Relaxed structures from a DFT study of the etch step *Ga + *OH + HCl(g) → *Ga-Cl + H2O(g) (HCl turning OH into H2O, with its Cl going to Ga) on amorphous InGaZnO4 with 6.9 OH per nm²

They can include metastable forms and reference structures, such as a clean host or a free molecule. Learned potentials proposed many of the starting structures, and made any amorphous part.

A slab (ClGa12H15In12O55Zn12), relaxed in r2SCAN+rVV10 with the first 49 atoms held:
107
Lattice="10.829 0 0 0.3179 10.7511 0 0 0 27.5" pbc="T T F"
H 6.159 1.301 6.038
H 9.985 6.903 6
O 6.706 1.677 6.732
H 1.831 8.44 6.737
O 10.09 6.826 6.95
O 8.868 9.608 7.05
H 6.772 5.285 7.134
O 2.513 8.651 7.381
H 3.297 10.146 7.561
Zn 3.717 7.121 7.902
Zn 6.086 3.032 8.03
O 6.423 4.947 7.963
O 2.601 5.678 8.016
In 7.698 0.346 8.124
Zn 0.766 6.134 8.088
Ga 9.493 8.29 8.071
O 3.888 10.652 8.162
O 5.386 7.717 8.442
O 4.489 2.702 9.114
O 0.259 7.92 9.051
O 1.716 3.176 9.243
Zn 1.709 9.127 9.236
Ga 4.83 9.322 9.173
O 7.258 2.042 9.269
In 2.622 1.39 9.402
H 9.552 5.044 9.396
O 10.501 5.272 9.447
O 6.345 10.305 9.376
O 8.415 7.617 9.45
In 3.377 4.463 9.578
In 6.727 6.307 9.645
O 9.246 10.389 9.787
O 0.994 0.127 9.881
O 3.435 8.629 10.243
In 5.629 1.426 10.6
O 8.09 4.944 10.619
O 4.987 5.459 10.582
Ga 10.218 0.599 10.681
O 9.913 2.411 10.734
Zn 8.079 2.971 10.749
In 10.23 7.105 10.838
In 7.68 9.351 10.783
In 0.573 3.853 10.89
O 3.678 0.929 11.12
O 2.184 5.177 11.183
Zn 4.381 7.154 11.381
O 6.287 7.765 11.385
O 6.467 2.804 11.964
Zn 2.419 8.977 11.968
O 0.565 8.506 11.88
O 6.585 0.077 11.969
O 1.536 2.365 12.123
O 10.399 5.536 12.214
Zn 5.675 4.576 12.291
Ga 8.676 4.98 12.434
O 8.769 8.32 12.436
O 9.961 0.342 12.52
Ga 2.891 1.19 12.862
O 3.301 7.32 12.903
Ga 7.119 7.55 13.091
Ga 10.276 9.335 13.081
O 8.91 3.299 13.19
O 7.181 5.719 13.213
In 2.311 5.437 13.272
O 3.041 10.109 13.328
In 10.747 2.168 13.445
In 6.522 1.254 13.597
O 4.255 4.603 13.652
O 4.439 1.652 13.88
O 5.993 8.498 14.182
Zn 4.09 8.611 14.16
O 1.631 1.342 14.454
O 0.971 4.066 14.549
Ga 4.725 3.244 14.764
O 1.279 6.606 14.778
O 10.798 9.632 14.825
O 6.591 2.935 15.007
Ga 8.387 3.346 14.99
O 7.415 0.039 15.062
H 1.817 7.297 15.23
Zn 1.88 10.306 15.19
O 9.728 2.113 15.439
O 8.365 7.911 15.412
O 9.101 4.928 15.531
Ga 7.022 9.176 15.565
Zn 9.214 0.312 15.731
Ga 0.166 5.372 15.696
O 2.853 8.672 15.703
In 1.527 2.582 16.085
Zn 10.261 8.421 16.225
O 3.628 3.174 16.279
Ga 8.449 6.389 16.477
H 3.252 8.619 16.578
H 3.762 3.932 16.873
O 10.281 6.674 16.921
O 1.401 0.709 17.015
O 6.114 9.036 17.127
O 0.923 4.313 17.226
O 9.937 10.035 17.345
H 0.628 0.471 17.545
O 7.066 6.065 17.547
H 5.926 9.878 17.548
H 2.183 5.298 17.703
H 6.569 6.882 17.689
Cl 3.342 5.928 17.9
H 0.31 4.29 17.971
H 9.278 9.956 18.04

A slab (ClGa12H15In12O55Zn12), relaxed in r2SCAN+rVV10 with the first 49 atoms held:
107
Lattice="10.829 0 0 0.3179 10.7511 0 0 0 27.5" pbc="T T F"
H 6.159 1.301 6.038
H 9.985 6.903 6
O 6.706 1.677 6.732
H 1.831 8.44 6.737
O 10.09 6.826 6.95
O 8.868 9.608 7.05
H 6.772 5.285 7.134
O 2.513 8.651 7.381
H 3.297 10.146 7.561
Zn 3.717 7.121 7.902
Zn 6.086 3.032 8.03
O 6.423 4.947 7.963
O 2.601 5.678 8.016
In 7.698 0.346 8.124
Zn 0.766 6.134 8.088
Ga 9.493 8.29 8.071
O 3.888 10.652 8.162
O 5.386 7.717 8.442
O 4.489 2.702 9.114
O 0.259 7.92 9.051
O 1.716 3.176 9.243
Zn 1.709 9.127 9.236
Ga 4.83 9.322 9.173
O 7.258 2.042 9.269
In 2.622 1.39 9.402
H 9.552 5.044 9.396
O 10.501 5.272 9.447
O 6.345 10.305 9.376
O 8.415 7.617 9.45
In 3.377 4.463 9.578
In 6.727 6.307 9.645
O 9.246 10.389 9.787
O 0.994 0.127 9.881
O 3.435 8.629 10.243
In 5.629 1.426 10.6
O 8.09 4.944 10.619
O 4.987 5.459 10.582
Ga 10.218 0.599 10.681
O 9.913 2.411 10.734
Zn 8.079 2.971 10.749
In 10.23 7.105 10.838
In 7.68 9.351 10.783
In 0.573 3.853 10.89
O 3.678 0.929 11.12
O 2.184 5.177 11.183
Zn 4.381 7.154 11.381
O 6.287 7.765 11.385
O 6.467 2.804 11.964
Zn 2.419 8.977 11.968
O 0.556 8.51 11.885
O 6.585 0.076 11.967
O 1.536 2.363 12.123
O 10.403 5.54 12.212
Zn 5.674 4.572 12.287
Ga 8.681 4.985 12.431
O 9.963 0.339 12.524
O 8.756 8.312 12.477
Ga 2.892 1.186 12.864
O 3.307 7.326 12.904
Ga 7.09 7.538 13.069
Ga 10.275 9.335 13.101
O 8.915 3.306 13.186
O 7.184 5.713 13.213
In 2.317 5.444 13.275
O 3.05 10.108 13.321
In 10.749 2.168 13.448
In 6.538 1.254 13.6
O 4.261 4.606 13.65
O 4.451 1.653 13.873
O 6.004 8.437 14.208
Zn 4.091 8.62 14.181
O 1.625 1.33 14.453
O 0.975 4.071 14.545
Ga 4.734 3.243 14.755
O 1.299 6.611 14.789
O 10.77 9.607 14.855
O 7.432 0.011 15.035
O 6.604 2.947 15.018
Ga 8.401 3.378 14.984
Zn 1.873 10.298 15.209
H 1.828 7.299 15.256
O 9.721 2.127 15.44
O 9.106 4.976 15.521
Ga 6.901 9.229 15.627
Zn 9.206 0.318 15.729
Ga 0.183 5.387 15.701
O 2.853 8.678 15.72
O 8.249 8.005 15.863
In 1.541 2.584 16.08
O 3.648 3.162 16.276
Zn 10.22 8.466 16.339
H 3.369 8.751 16.534
Ga 8.481 6.356 16.635
O 5.58 9.501 16.835
H 3.764 3.939 16.851
O 1.421 0.721 17.021
O 10.324 6.677 16.955
H 5.521 10.417 17.118
O 0.958 4.321 17.211
O 10.01 10.138 17.393
H 0.634 0.482 17.532
H 2.288 5.344 17.686
O 7.182 5.869 17.759
Cl 3.469 5.912 17.86
H 0.384 4.313 17.985
H 7.221 4.947 18.021
H 9.365 10.086 18.103

A slab (ClGa12H13In12O54Zn12), relaxed in r2SCAN+rVV10 with the first 49 atoms held:
104
Lattice="10.829 0 0 0.3179 10.7511 0 0 0 27.5" pbc="T T F"
H 6.159 1.301 6.038
H 9.985 6.903 6
O 6.706 1.677 6.732
H 1.831 8.44 6.737
O 10.09 6.826 6.95
O 8.868 9.608 7.05
H 6.772 5.285 7.134
O 2.513 8.651 7.381
H 3.297 10.146 7.561
Zn 3.717 7.121 7.902
Zn 6.086 3.032 8.03
O 6.423 4.947 7.963
O 2.601 5.678 8.016
In 7.698 0.346 8.124
Zn 0.766 6.134 8.088
Ga 9.493 8.29 8.071
O 3.888 10.652 8.162
O 5.386 7.717 8.442
O 4.489 2.702 9.114
O 0.259 7.92 9.051
O 1.716 3.176 9.243
Zn 1.709 9.127 9.236
Ga 4.83 9.322 9.173
O 7.258 2.042 9.269
In 2.622 1.39 9.402
H 9.552 5.044 9.396
O 10.501 5.272 9.447
O 6.345 10.305 9.376
O 8.415 7.617 9.45
In 3.377 4.463 9.578
In 6.727 6.307 9.645
O 9.246 10.389 9.787
O 0.994 0.127 9.881
O 3.435 8.629 10.243
In 5.629 1.426 10.6
O 8.09 4.944 10.619
O 4.987 5.459 10.582
Ga 10.218 0.599 10.681
O 9.913 2.411 10.734
Zn 8.079 2.971 10.749
In 10.23 7.105 10.838
In 7.68 9.351 10.783
In 0.573 3.853 10.89
O 3.678 0.929 11.12
O 2.184 5.177 11.183
Zn 4.381 7.154 11.381
O 6.287 7.765 11.385
O 6.467 2.804 11.964
Zn 2.419 8.977 11.968
O 0.558 8.509 11.884
O 6.575 0.072 11.965
O 1.545 2.36 12.114
O 10.401 5.539 12.21
Zn 5.675 4.575 12.289
Ga 8.68 4.982 12.436
O 9.971 0.342 12.524
O 8.756 8.318 12.469
Ga 2.901 1.189 12.865
O 3.306 7.318 12.905
Ga 7.097 7.542 13.076
Ga 10.273 9.338 13.095
O 8.911 3.297 13.183
O 7.184 5.718 13.215
In 2.314 5.426 13.277
O 3.058 10.104 13.322
In 10.762 2.178 13.441
In 6.55 1.261 13.591
O 4.271 4.607 13.66
O 4.46 1.653 13.876
O 6.006 8.465 14.22
Zn 4.094 8.613 14.162
O 1.638 1.328 14.448
O 0.979 4.059 14.521
Ga 4.746 3.239 14.762
O 1.325 6.59 14.814
O 10.801 9.593 14.844
O 6.616 2.936 15.017
Ga 8.415 3.363 14.988
O 7.825 10.738 14.955
Zn 1.881 10.29 15.187
H 1.848 7.288 15.267
O 9.747 2.118 15.436
O 9.138 4.952 15.51
Ga 7.013 9.217 15.577
Zn 9.25 0.313 15.731
Ga 0.22 5.358 15.736
O 8.314 7.935 15.686
O 2.884 8.676 15.727
In 1.522 2.559 16.086
O 3.631 3.199 16.269
Zn 10.254 8.429 16.301
Ga 8.499 6.339 16.584
H 3.35 8.779 16.566
H 3.673 3.993 16.815
O 1.398 0.678 16.998
O 10.326 6.661 16.967
O 0.993 4.288 17.167
Cl 5.773 9.599 17.315
O 9.961 10.077 17.375
H 0.636 0.441 17.544
O 7.142 5.902 17.659
H 0.576 4.373 18.029
H 9.274 10.021 18.045
H 7.265 5.054 18.092

A slab (ClGa12H13In12O54Zn12), relaxed in r2SCAN+rVV10 with the first 49 atoms held:
104
Lattice="10.829 0 0 0.3179 10.7511 0 0 0 27.5" pbc="T T F"
H 6.16 1.3 6.04
H 9.98 6.9 6
O 6.71 1.68 6.73
H 1.83 8.44 6.74
O 10.09 6.83 6.95
O 8.87 9.61 7.05
H 6.77 5.29 7.13
O 2.51 8.65 7.38
H 3.3 10.15 7.56
Zn 3.72 7.12 7.9
Zn 6.09 3.03 8.03
O 6.42 4.95 7.96
O 2.6 5.68 8.02
In 7.7 0.35 8.12
Zn 0.77 6.13 8.09
Ga 9.49 8.29 8.07
O 3.89 10.65 8.16
O 5.39 7.72 8.44
O 0.26 7.92 9.05
O 4.49 2.7 9.11
O 1.72 3.18 9.24
Zn 1.71 9.13 9.24
Ga 4.83 9.32 9.17
O 7.26 2.04 9.27
In 2.62 1.39 9.4
H 9.55 5.04 9.4
O 10.5 5.27 9.45
O 8.42 7.62 9.45
O 6.35 10.31 9.38
In 3.38 4.46 9.58
In 6.73 6.31 9.65
O 9.25 10.39 9.79
O 0.99 0.13 9.88
O 3.44 8.63 10.24
In 5.63 1.43 10.6
O 8.09 4.94 10.62
O 4.99 5.46 10.58
Ga 10.22 0.6 10.68
O 9.91 2.41 10.73
Zn 8.08 2.97 10.75
In 10.23 7.1 10.84
In 7.68 9.35 10.78
In 0.57 3.85 10.89
O 3.68 0.93 11.12
O 2.18 5.18 11.18
Zn 4.38 7.15 11.38
O 6.29 7.77 11.38
O 6.47 2.8 11.96
Zn 2.42 8.98 11.97
O 0.566 8.501 11.885
O 6.58 0.072 11.97
O 1.541 2.358 12.111
O 10.399 5.534 12.214
Zn 5.677 4.572 12.289
Ga 8.679 4.974 12.44
O 9.974 0.342 12.523
O 8.765 8.319 12.45
Ga 2.9 1.194 12.863
O 3.306 7.318 12.905
Ga 7.114 7.543 13.077
Ga 10.279 9.337 13.087
O 8.908 3.288 13.188
O 7.181 5.717 13.21
In 2.311 5.425 13.276
O 3.054 10.108 13.324
In 10.76 2.176 13.443
In 6.544 1.262 13.59
O 4.267 4.604 13.656
O 4.456 1.654 13.875
O 6.004 8.482 14.201
Zn 4.095 8.617 14.153
O 1.642 1.338 14.45
O 0.979 4.062 14.521
Ga 4.743 3.24 14.764
O 1.329 6.59 14.822
O 10.81 9.609 14.833
O 7.475 0.017 15.007
O 6.61 2.933 15.006
Ga 8.409 3.349 14.997
Zn 1.885 10.296 15.182
H 1.857 7.282 15.275
O 9.749 2.112 15.438
O 9.136 4.936 15.504
O 8.366 7.91 15.502
Ga 7.056 9.19 15.541
Zn 9.249 0.313 15.743
Ga 0.215 5.352 15.738
O 2.899 8.687 15.73
In 1.516 2.564 16.091
O 3.629 3.178 16.269
Zn 10.275 8.413 16.255
Ga 8.483 6.351 16.506
H 3.351 8.78 16.577
H 3.738 3.906 16.89
O 10.301 6.663 16.948
O 1.398 0.675 16.996
O 0.972 4.282 17.178
Cl 5.945 9.272 17.421
O 9.937 10.035 17.358
O 7.109 5.891 17.544
H 0.649 0.438 17.558
H 6.597 6.669 17.794
H 0.502 4.336 18.015
H 9.254 9.975 18.032

A slab (ClGa12H13In12O54Zn12), relaxed in r2SCAN+rVV10 with the first 49 atoms held:
104
Lattice="10.829 0 0 0.3179 10.7511 0 0 0 27.5" pbc="T T F"
H 6.159 1.301 6.038
H 9.985 6.903 6
O 6.706 1.677 6.732
H 1.831 8.44 6.737
O 10.09 6.826 6.95
O 8.868 9.608 7.05
H 6.772 5.285 7.134
O 2.513 8.651 7.381
H 3.297 10.146 7.561
Zn 3.717 7.121 7.902
Zn 6.086 3.032 8.03
O 6.423 4.947 7.963
O 2.601 5.678 8.016
In 7.698 0.346 8.124
Zn 0.766 6.134 8.088
Ga 9.493 8.29 8.071
O 3.888 10.652 8.162
O 5.386 7.717 8.442
O 4.489 2.702 9.114
O 0.259 7.92 9.051
O 1.716 3.176 9.243
Zn 1.709 9.127 9.236
Ga 4.83 9.322 9.173
O 7.258 2.042 9.269
In 2.622 1.39 9.402
H 9.552 5.044 9.396
O 10.501 5.272 9.447
O 6.345 10.305 9.376
O 8.415 7.617 9.45
In 3.377 4.463 9.578
In 6.727 6.307 9.645
O 9.246 10.389 9.787
O 0.994 0.127 9.881
O 3.435 8.629 10.243
In 5.629 1.426 10.6
O 8.09 4.944 10.619
O 4.987 5.459 10.582
Ga 10.218 0.599 10.681
O 9.913 2.411 10.734
Zn 8.079 2.971 10.749
In 10.23 7.105 10.838
In 7.68 9.351 10.783
In 0.573 3.853 10.89
O 3.678 0.929 11.12
O 2.184 5.177 11.183
Zn 4.381 7.154 11.381
O 6.287 7.765 11.385
O 6.467 2.804 11.964
Zn 2.419 8.977 11.968
O 0.557 8.508 11.888
O 6.582 0.075 11.97
O 1.539 2.357 12.115
O 10.402 5.539 12.21
Zn 5.676 4.574 12.289
Ga 8.683 4.979 12.437
O 9.964 0.34 12.525
O 8.757 8.314 12.478
Ga 2.895 1.189 12.866
O 3.304 7.322 12.902
Ga 7.094 7.537 13.066
Ga 10.277 9.337 13.1
O 8.907 3.295 13.188
O 7.184 5.713 13.212
In 2.315 5.434 13.277
O 3.052 10.107 13.321
In 10.753 2.178 13.442
In 6.547 1.262 13.597
O 4.269 4.612 13.659
O 4.453 1.654 13.881
O 6.009 8.435 14.209
Zn 4.097 8.616 14.166
O 1.622 1.327 14.451
O 0.98 4.069 14.517
Ga 4.741 3.245 14.76
O 1.338 6.603 14.824
O 10.78 9.599 14.856
O 7.446 0.012 15.028
O 6.61 2.946 15.011
Ga 8.408 3.382 14.996
Zn 1.886 10.288 15.201
H 1.866 7.286 15.291
O 9.734 2.132 15.445
O 9.13 4.999 15.456
Ga 6.91 9.236 15.617
Zn 9.22 0.323 15.729
Ga 0.223 5.371 15.726
O 2.909 8.693 15.742
O 8.251 7.998 15.847
In 1.509 2.565 16.086
O 3.63 3.18 16.272
Zn 10.23 8.463 16.34
H 3.465 8.845 16.52
Ga 8.509 6.343 16.583
H 3.71 3.94 16.859
O 5.613 9.497 16.855
O 1.428 0.689 17.014
O 10.32 6.674 16.962
O 0.962 4.289 17.164
H 5.576 10.408 17.16
O 10.013 10.132 17.39
H 0.647 0.443 17.53
Cl 7.004 5.564 17.899
H 0.514 4.357 18.012
H 9.368 10.092 18.1
